Relaxed structures from a DFT study of randomly placed Cl atoms on N sites in TiN (Fm-3m); 2.9 per 100 lattice sites, or 6% of the N sites

They can include metastable forms, forms that only their symmetry keeps from distorting, and reference structures, such as a clean host or a free molecule. Many lattices were held, and may come from another functional. Learned potentials proposed many of the starting structures, and made any amorphous part.

A periodic cell (6 Cl, 98 N and 104 Ti atoms), relaxed in PBEsol with the lattice free:
208
Lattice="6.383 -8.5155 6.3929 -10.6538 -6.3965 0.0023 4.2557 -6.3831 -10.6504" pbc="T T T"
Ti -2.149 -10.621 -8.776
N -4.269 -14.922 -8.509
Ti -4.26 -12.794 -8.493
N -2.141 -12.765 -8.502
Ti -0.03 -12.726 -8.522
N -4.259 -10.651 -8.54
N -0.007 -10.636 -8.524
Ti 2.144 -10.636 -8.542
N -2.138 -8.516 -8.523
Ti 0.008 -8.531 -8.494
N 2.147 -8.527 -8.529
Ti 4.276 -8.533 -8.524
Ti 2.141 -6.428 -8.529
N 4.265 -6.415 -8.523
Ti 0.036 -14.939 -6.663
N -0.004 -17.051 -6.378
Ti -2.152 -17.011 -6.386
N -2.12 -14.998 -6.366
Ti -4.295 -14.934 -6.407
N 2.133 -14.905 -6.405
Ti -2.118 -13.06 -6.383
N -4.258 -12.793 -6.395
N -0.005 -12.781 -6.4
Ti 2.149 -12.8 -6.405
N 4.27 -12.77 -6.401
Ti 6.361 -12.776 -6.381
N -6.475 -10.671 -6.388
Ti -4.489 -10.672 -6.414
Cl -2.11 -10.674 -6.388
N 6.365 -10.657 -6.391
Ti 0.265 -10.629 -6.423
N 2.209 -10.637 -6.411
Ti 4.235 -10.635 -6.401
N 0.013 -8.514 -6.39
Ti 2.14 -8.494 -6.441
N 4.251 -8.522 -6.405
Ti -2.088 -8.289 -6.375
Ti 0.033 -6.383 -6.384
N 2.127 -6.387 -6.404
Ti 4.229 -6.413 -6.375
N -4.25 -8.628 -6.29
N 2.118 -12.676 -4.357
Ti 2.096 -19.417 -4.269
N -0.019 -19.284 -4.264
Ti -0.3 -17.333 -4.258
Cl 2.073 -16.996 -4.252
Ti 4.494 -17.018 -4.264
N 6.458 -17.017 -4.251
Cl 0.025 -14.96 -4.259
N -4.345 -14.927 -4.256
N 4.364 -14.89 -4.273
Ti 6.39 -14.877 -4.262
N 8.515 -14.936 -4.26
Ti 2.412 -14.649 -4.283
Ti -4.243 -12.778 -4.279
N -2.129 -12.781 -4.275
Ti 4.291 -12.758 -4.275
N 6.382 -12.778 -4.258
Ti 8.491 -12.823 -4.263
Ti -0.044 -12.519 -4.29
Ti 6.382 -10.683 -4.254
N -0.031 -10.578 -4.271
Ti 2.147 -10.609 -4.255
N 4.264 -10.643 -4.258
N 2.13 -8.57 -4.269
Ti -0.039 -8.54 -4.262
Ti 4.291 -8.54 -4.27
Ti 2.089 -6.632 -4.279
N -0.012 -6.378 -4.259
N 4.236 -6.374 -4.341
N -2.244 -17.053 -4.248
Ti -2.4 -14.917 -4.225
N -4.187 -10.652 -4.242
Ti -6.153 -10.638 -4.233
N -6.402 -8.525 -4.238
Ti -4.238 -8.508 -4.243
N -2.134 -8.507 -4.243
N -4.263 -6.387 -4.23
Ti -2.157 -6.384 -4.228
Ti -0.246 -4.247 -4.238
Cl 2.125 -4.241 -4.248
Ti -2.177 -10.619 -3.995
Ti 2.12 -12.785 -2.387
Ti 4.233 -6.377 -2.397
Ti -2.126 -12.819 -2.161
N 8.505 -12.788 -2.204
Ti -6.416 -8.523 -2.153
Ti 0.005 -19.194 -2.142
Ti -2.156 -17.004 -2.119
N -0.015 -17.047 -2.14
Ti -4.316 -14.91 -2.099
N -2.133 -14.914 -2.13
N 2.129 -14.905 -2.129
Ti 4.25 -14.899 -2.131
N 6.397 -14.909 -2.126
N -4.29 -12.783 -2.123
N 0.011 -12.788 -2.134
N 4.256 -12.765 -2.14
Ti 6.37 -12.769 -2.144
N -6.412 -10.655 -2.115
Ti -4.294 -10.658 -2.091
Ti 0.034 -10.638 -2.095
N 2.128 -10.646 -2.11
Ti 4.233 -10.649 -2.132
N 6.362 -10.64 -2.118
N -8.527 -8.537 -2.133
N -4.268 -8.513 -2.116
Ti -2.132 -8.49 -2.123
N -0.011 -8.5 -2.123
Ti 2.125 -8.487 -2.115
N 4.235 -8.504 -2.123
N -6.402 -6.382 -2.131
Ti -4.286 -6.396 -2.108
N -2.15 -6.378 -2.124
Ti -0.009 -6.359 -2.15
N 2.122 -6.364 -2.134
Ti -2.12 -4.251 -2.104
N 0.003 -4.256 -2.125
Ti 0.021 -2.159 -2.14
N -2.133 -10.646 -2.046
Ti 2.12 -17.04 -1.865
Ti 0.036 -14.911 -1.859
Ti 2.133 -4.268 -1.858
Ti 8.516 -12.786 -0.251
N -6.399 -4.263 -0.069
Ti -0.05 -17.066 0.045
N -2.146 -17.039 0.02
Ti 2.129 -15.138 0.036
N -4.282 -14.901 0.011
Ti -2.164 -14.921 -0.007
N 4.261 -14.824 0.013
Ti -4.046 -12.774 -0.003
N -2.148 -12.769 0.001
Cl 2.115 -12.773 -0.003
Ti 4.485 -12.766 -0.015
N 6.47 -12.772 0.002
Ti -0.251 -12.741 0.012
N 4.255 -10.721 0.001
N -4.285 -10.643 -0.001
Ti -2.154 -10.596 -0.001
N 0.001 -10.633 0.003
Ti 6.414 -10.648 0.015
Ti -6.369 -10.386 0.012
Ti 2.107 -10.393 0.004
Ti 4.273 -8.746 0.008
Ti -8.551 -8.49 0.019
Ti -4.245 -8.498 0.019
N -2.142 -8.496 -0.013
Ti -0.037 -8.518 0.002
N -6.394 -8.444 0
N 2.111 -8.431 0.012
N -8.528 -6.463 0.004
Ti -6.37 -6.429 -0.009
N -4.257 -6.386 0.004
Ti -2.129 -6.388 -0.004
N -0.099 -6.39 0.002
Ti 1.858 -6.417 0.021
Cl 4.232 -6.369 -0.005
Ti -4.23 -4.271 -0.018
N -2.131 -4.264 0.006
Ti -0.042 -4.249 0.017
Ti -2.135 -2.136 0.011
N -0.007 -2.139 0.003
N -0.005 -14.888 0.093
N 2.131 -4.264 0.084
N -4.265 -8.515 2.046
Ti -2.151 -16.772 2.148
Ti -4.314 -14.888 2.136
Ti 0.018 -14.881 2.132
N -2.151 -14.829 2.14
N -4.3 -12.782 2.122
N 0.005 -12.758 2.143
N -6.403 -10.672 2.127
Ti -4.311 -10.694 2.104
N -2.141 -10.644 2.052
Ti 0.031 -10.649 2.116
N 2.12 -10.639 2.123
Ti 4.224 -10.634 2.147
N 6.381 -10.64 2.139
Ti -6.415 -8.524 2.131
Ti -2.117 -8.485 2.102
N -0.001 -8.508 2.124
N 4.243 -8.508 2.135
N -2.139 -6.378 2.121
Ti -0.004 -6.369 2.144
N 2.126 -6.386 2.145
N 0.006 -4.261 2.136
Ti 2.14 -4.284 2.126
Ti -2.147 -12.811 2.163
N 4.163 -12.77 2.157
Ti 2.135 -8.481 2.151
Ti 2.137 -12.78 2.392
Ti 4.239 -6.403 2.386
Ti -2.138 -10.616 3.998
Ti 0.003 -8.535 4.233
N -4.267 -14.934 4.257
Ti -2.144 -14.915 4.266
Ti -4.246 -12.793 4.258
N -2.149 -12.759 4.273
N 2.115 -12.771 4.341
Ti -0.053 -12.744 4.297
N 4.261 -10.655 4.272
N -0.016 -10.633 4.257
Ti 2.13 -10.634 4.251
Ti 4.274 -8.561 4.264
N 2.139 -8.521 4.256
N 4.249 -6.409 4.332
Ti 6.361 -8.532 6.382

A periodic cell (6 Cl, 98 N and 104 Ti atoms), relaxed in PBEsol with the lattice free:
208
Lattice="-10.6391 0.003 -6.3819 -4.257 8.5159 8.5075 4.2606 8.5317 -8.5214" pbc="T T T"
N -6.464 8.538 -12.782
Ti -4.476 8.514 -12.76
N -0.009 8.531 -10.654
N -6.366 10.662 -10.733
Ti -4.209 10.673 -10.652
N -6.405 6.388 -10.629
Ti -4.27 6.386 -10.642
Ti -6.406 8.52 -10.648
N -4.247 8.533 -10.633
Ti -2.127 8.495 -10.387
Ti -8.53 10.651 -10.424
Ti -6.35 10.631 -8.749
N -6.387 12.813 -8.621
Ti -8.769 4.259 -8.514
Cl -6.381 4.282 -8.514
N -8.513 6.391 -8.511
N -4.263 6.395 -8.498
Ti -2.115 6.399 -8.491
Ti -6.383 6.644 -8.521
Ti -8.538 8.541 -8.497
Ti -4.256 8.547 -8.485
Ti 0.028 8.543 -8.498
N 2.124 8.534 -8.521
N -6.384 8.606 -8.52
N -4.245 10.669 -8.509
Ti -2.109 10.695 -8.526
Ti -8.535 12.536 -8.537
N -2.121 8.535 -8.43
N -8.516 10.575 -8.411
Ti -6.376 13.096 -6.675
N -6.365 2.147 -6.391
Ti -8.473 2.153 -6.397
N -8.517 4.272 -6.393
N -4.245 4.265 -6.377
Ti -2.116 4.263 -6.368
N -6.38 6.329 -6.386
N 2.108 6.32 -6.391
Ti -8.513 6.382 -6.394
Ti -4.251 6.382 -6.369
N -2.132 6.39 -6.37
Ti -0.025 6.382 -6.368
Ti -6.391 8.31 -6.398
Ti 2.123 8.274 -6.397
N -8.52 8.519 -6.371
N -4.269 8.534 -6.364
Ti -2.123 8.498 -6.389
N 0.016 8.523 -6.378
Ti -8.784 10.644 -6.365
Ti -4.018 10.668 -6.367
N -2.118 10.663 -6.374
Ti -0.22 10.655 -6.39
Cl 2.146 10.666 -6.405
N -8.498 12.806 -6.404
N -4.262 12.798 -6.397
Ti -2.105 12.826 -6.412
N -6.386 15.025 -6.438
Cl -6.396 10.7 -6.333
Ti -6.373 4.284 -6.144
Ti -8.527 14.939 -6.133
N -10.735 12.775 -4.357
N -8.418 2.139 -4.259
N -4.254 2.127 -4.258
Ti -10.393 2.164 -4.264
N -10.637 4.269 -4.28
Ti -8.511 4.276 -4.259
N -2.13 4.276 -4.27
Ti -0.016 4.269 -4.273
N 2.113 4.264 -4.262
Ti -10.63 6.404 -4.282
N -8.518 6.393 -4.272
N -0.011 6.392 -4.259
N -10.641 8.52 -4.273
Ti -8.518 8.52 -4.257
N -2.125 8.512 -4.257
Ti 0.011 8.514 -4.265
N 2.117 8.519 -4.267
N -8.513 10.636 -4.25
N 0.008 10.647 -4.273
Cl -6.39 12.621 -4.347
Ti -4.018 12.819 -4.27
N -2.047 12.783 -4.27
Ti 0.021 12.797 -4.274
Ti -10.659 14.917 -4.267
N -4.227 14.92 -4.269
Ti -6.383 2.405 -4.244
Ti -4.229 4.267 -4.249
N -6.368 4.373 -4.157
Ti -6.372 6.399 -4.231
N -4.238 6.39 -4.244
Ti -2.12 6.401 -4.249
Ti 2.105 6.368 -4.236
N -6.385 8.412 -4.247
Ti -4.245 8.517 -4.249
Ti -10.675 10.62 -4.246
N -4.265 10.648 -4.243
Ti -2.119 10.624 -4.218
Ti -8.75 12.77 -4.249
N -8.527 14.904 -4.172
Ti -6.364 14.875 -4.205
Ti -6.374 10.341 -3.945
Ti -10.657 12.775 -2.372
N -2.137 2.137 -2.211
Ti -0.001 2.125 -2.158
Ti -10.658 4.274 -2.156
Ti -2.119 4.288 -2.152
N -10.62 6.399 -2.17
Ti -8.482 6.388 -2.165
Ti -0.019 6.412 -2.152
Ti -10.647 8.529 -2.151
Ti -0.03 10.641 -2.154
Ti -0.246 14.925 -2.159
N -6.373 2.125 -2.118
Ti -4.283 2.124 -2.147
N -8.501 4.268 -2.134
Ti -6.364 4.268 -2.114
N -4.241 4.266 -2.122
N -0.086 4.268 -2.145
N -6.365 6.387 -2.114
Ti -4.25 6.395 -2.131
N -2.134 6.403 -2.133
N -8.499 8.51 -2.131
Ti -6.36 8.488 -2.071
N -4.242 8.509 -2.117
Ti -2.139 8.521 -2.134
N -0.017 8.519 -2.137
Ti -4.24 10.642 -2.116
N -2.135 10.645 -2.129
N -10.646 10.658 -2.135
Ti -8.536 10.655 -2.121
N -8.514 12.773 -2.115
N -4.254 12.778 -2.142
Ti -2.13 12.763 -2.131
N 0.004 12.792 -2.143
N -6.376 14.925 -2.087
Ti -4.226 14.923 -2.136
N -2.195 14.91 -2.142
N -6.381 10.641 -2.021
Ti -6.369 12.829 -1.943
Ti -2.142 2.127 -0.266
Ti -10.356 6.421 -0.085
N -10.635 8.446 -0.102
N -4.245 2.13 0.001
N -0.006 2.139 -0.009
Ti -8.48 4.247 -0.004
Ti -4.23 4.248 -0.001
N -6.361 4.268 -0.001
N -2.134 4.255 -0.013
Ti -0.027 4.271 -0.005
Cl -12.763 6.387 -0.01
N -8.404 6.4 -0.021
Ti -6.378 6.382 0
N -4.254 6.397 -0.016
Ti -2.133 6.4 -0.014
N 0.001 6.394 -0.029
Ti -8.472 8.546 -0.004
N -6.361 8.514 0.017
Ti -4.243 8.534 -0.004
N -2.138 8.528 -0.02
Ti -0.019 8.494 -0.014
Ti -12.788 8.769 -0.017
Ti -10.632 10.443 -0.031
Ti -6.366 10.629 -0.005
N -4.243 10.647 0.007
N -0.096 10.644 -0.014
N -12.77 10.746 -0.019
N -8.514 10.663 0.01
Ti -2.119 10.657 -0.016
Ti -8.268 12.776 0.021
Ti -4.271 12.773 -0.003
N -2.153 12.782 -0.023
Ti -0.018 12.812 -0.025
N -4.257 14.914 0.004
Ti -2.149 14.908 -0.017
N -0.007 14.924 -0.032
N -6.3 12.776 0.069
Ti -10.648 8.503 1.882
N -2.119 6.487 2.018
N -4.233 4.256 2.113
Ti -2.13 4.508 2.103
Ti -8.485 6.404 2.136
N -6.359 6.399 2.123
Ti -4.244 6.402 2.11
N -12.776 8.525 2.121
N -8.492 8.529 2.129
Ti -6.355 8.521 2.107
N -4.248 8.533 2.114
Ti -2.14 8.522 2.102
N -6.378 10.647 2.134
Ti -8.522 10.66 2.141
Ti -4.258 10.655 2.124
N -2.149 10.65 2.108
N -4.259 12.776 2.127
Ti -2.148 12.793 2.11
Ti -2.113 6.397 3.999
N -2.13 4.258 4.227
Ti -6.373 6.387 4.235
N -4.237 6.394 4.249
Ti -8.26 8.489 4.239
N -6.299 8.523 4.242
Ti -4.259 8.519 4.239
N -2.134 8.53 4.234
N -4.246 10.657 4.232
Ti -2.127 10.678 4.228
Cl -10.625 8.612 4.26
Ti -6.373 10.671 4.27
Ti -6.392 8.521 6.387
N -4.255 8.516 6.368
Ti -4.275 8.518 8.483

A periodic cell (6 Cl, 98 N and 104 Ti atoms), relaxed in PBEsol with the lattice free:
208
Lattice="-0.0032 -8.5345 8.5265 -4.2667 8.5141 8.5076 -12.782 -2.1265 -2.1198" pbc="T T T"
Ti -12.746 -2.14 -2.08
Ti -12.755 -4.221 0.005
N -12.759 -2.12 0.019
Ti -10.624 -2.127 0.009
N -8.529 -2.147 -0.008
N -6.41 -0.089 -0.016
Ti -12.75 -0.02 0.014
N -10.643 -0.005 0.004
Ti -8.548 -0.025 0.001
Ti -4.272 -0.032 -0.004
N -2.119 0.003 0.074
Ti -4.267 -2.109 1.891
Ti -10.659 -4.268 2.146
N -8.52 -4.267 2.119
N -6.389 -2.153 2.116
Ti -12.758 -2.109 2.123
N -10.644 -2.13 2.131
Ti -8.533 -2.145 2.091
N -2.136 -2.115 2.147
N -12.705 0.019 2.149
Ti -10.671 0.002 2.142
N -8.542 -0.026 2.119
Ti -6.39 -0.015 2.133
N -4.256 -0.019 2.103
Ti -2.136 0.007 2.13
N -6.38 2.026 2.141
N -10.662 2.126 2.142
N -12.696 -4.256 2.155
N -14.899 2.134 2.163
N -2.122 2.131 2.156
Ti -4.255 -4.576 4.22
Ti -8.549 -4.27 4.244
N -6.388 -4.273 4.179
N -8.609 -2.147 4.243
Ti -6.656 -2.103 4.239
Ti -8.56 -0.029 4.243
N -6.426 -0.03 4.238
Ti -4.244 -0.018 4.241
Cl -12.78 -6.384 4.277
Ti -10.394 -6.398 4.278
N -8.456 -6.404 4.264
N -10.663 -4.268 4.27
N -2.101 -4.185 4.276
Ti -12.765 -3.988 4.291
Cl -4.273 -2.269 4.258
Ti -10.622 -2.111 4.261
Ti -1.873 -2.108 4.278
N -12.77 -2.042 4.279
Ti -12.789 -0.008 4.294
N -10.664 0.009 4.268
N -2.102 0.008 4.266
Ti -14.922 2.122 4.267
N -12.787 2.137 4.277
Ti -10.655 2.127 4.278
N -8.625 2.101 4.265
Ti -6.666 2.052 4.297
Ti -1.88 2.107 4.286
Cl -4.265 2.235 4.256
N -10.685 4.243 4.264
N -14.902 4.261 4.281
Ti -12.8 4.266 4.277
Ti -8.574 4.258 4.264
N -6.389 4.13 4.368
Ti -6.38 -4.297 6.138
N -6.408 -2.131 6.288
N -12.763 -8.528 6.413
Ti -10.659 -8.513 6.389
N -8.535 -8.543 6.405
N -10.66 -6.398 6.399
Ti -8.524 -6.39 6.43
N -6.402 -6.434 6.38
Ti -4.271 -6.445 6.416
N -2.109 -6.392 6.395
Ti -10.666 -4.283 6.374
N -8.519 -4.272 6.403
N -4.354 -4.264 6.377
Ti -2.387 -4.263 6.378
N -12.77 -4.249 6.401
N -14.897 -2.114 6.407
Ti -12.787 -2.113 6.421
N -10.679 -2.132 6.391
Ti -8.569 -2.148 6.395
N -2.112 -2.121 6.39
Ti -14.875 0.027 6.399
N -12.785 0.014 6.409
Ti -10.68 0.006 6.388
N -8.562 -0.003 6.37
Ti -6.398 0.018 6.356
N -4.256 0.007 6.399
Ti -2.154 0.038 6.388
N -14.912 2.137 6.39
Ti -12.792 2.145 6.405
N -10.678 2.123 6.392
Ti -8.565 2.124 6.407
N -6.397 2.12 6.381
N -2.148 2.141 6.391
Ti -14.903 4.247 6.389
Ti -10.677 4.238 6.378
N -8.551 4.235 6.398
Ti -6.387 4.225 6.399
N -12.794 4.255 6.391
N -4.252 4.255 6.408
N -14.91 6.387 6.396
Ti -12.805 6.372 6.392
N -10.684 6.363 6.369
Ti -8.565 6.362 6.407
N -6.398 6.369 6.479
Ti -4.253 -2.093 6.623
Ti -4.251 2.1 6.634
Ti -12.778 -6.388 6.67
Ti -6.453 -1.856 8.256
N -6.406 0.114 8.406
N -8.54 6.365 8.448
Ti -6.439 -6.66 8.488
Ti -10.623 -6.424 8.545
N -8.515 -6.405 8.528
N -4.28 -6.394 8.454
Ti -2.078 -6.38 8.506
N -14.818 -4.251 8.543
N -10.736 -4.274 8.53
Ti -8.786 -4.257 8.529
N -2.027 -4.262 8.533
Ti -12.773 -4.243 8.549
Ti -14.896 -2.095 8.522
N -12.782 -2.115 8.52
Ti -10.668 -2.122 8.505
N -8.533 -2.135 8.514
Ti -2.083 -2.133 8.504
N -14.896 0.013 8.532
Ti -12.792 0.002 8.524
N -10.68 -0.003 8.507
Ti -8.573 -0.004 8.51
Ti -4.219 -0.005 8.533
Ti -14.88 2.131 8.511
N -12.779 2.122 8.513
Ti -10.677 2.124 8.498
N -8.559 2.131 8.501
Ti -6.432 2.16 8.496
Ti -12.789 4.244 8.51
N -10.664 4.241 8.505
Ti -8.546 4.239 8.504
N -14.902 4.262 8.512
N -6.404 4.269 8.525
Ti -10.701 6.373 8.487
Ti -6.372 6.368 8.51
N -4.25 6.394 8.528
N -12.767 -6.409 8.62
Cl -6.392 -4.239 8.566
Ti -4.01 -4.241 8.55
N -4.28 -2.129 8.601
N -4.248 2.146 8.576
Ti -4.25 4.295 8.554
Ti -4.239 -6.453 10.396
Ti -6.399 0.27 10.373
Ti -8.56 -6.426 10.631
Ti -8.795 -2.167 10.634
N -10.751 -2.149 10.647
Ti -3.99 -2.102 10.631
N -12.8 -0.003 10.641
Ti -10.678 -0.009 10.62
N -8.516 -0.037 10.622
Ti -12.78 2.121 10.615
N -10.66 2.102 10.621
Ti -8.549 2.104 10.602
Ti -4.233 2.13 10.621
N -6.396 2.212 10.64
Ti -10.645 4.231 10.646
N -8.533 4.249 10.624
Ti -6.433 4.26 10.639
N -4.255 4.282 10.575
Ti -12.771 -6.371 10.654
Ti -14.882 -4.275 10.698
N -12.786 -4.268 10.684
Ti -10.673 -4.286 10.681
N -8.511 -4.284 10.652
N -4.28 -4.273 10.676
Ti -2.134 -4.301 10.706
N -14.829 -2.123 10.662
Ti -12.787 -2.135 10.653
Cl -6.397 -2.15 10.654
Ti -14.913 0.038 10.675
N -4.274 0.011 10.651
N -14.902 2.134 10.656
Ti -6.394 -4.574 10.949
Ti -4.217 4.251 12.515
Cl -6.397 -0.059 12.737
Ti -8.787 -0.044 12.734
Ti -4.215 -3.984 12.797
N -12.798 -2.152 12.796
Ti -10.684 -2.195 12.79
N -8.538 -2.167 12.777
Ti -14.909 -2.141 12.805
N -4.283 -2.042 12.773
N -14.917 0.002 12.787
Ti -12.775 -0.047 12.781
N -10.742 -0.049 12.764
Ti -4 -0.034 12.756
N -8.536 1.978 12.754
Ti -10.71 2.088 12.758
N -4.255 2.125 12.781
Ti -6.349 2.336 12.809
Ti -6.449 -2.403 13.07
Ti -4.234 -2.105 14.942
N -8.532 -0.051 14.886
N -4.288 -0.081 14.91
Ti -10.677 -0.045 14.892
Ti -4.257 1.857 14.912
Ti -6.425 -0.012 15.149
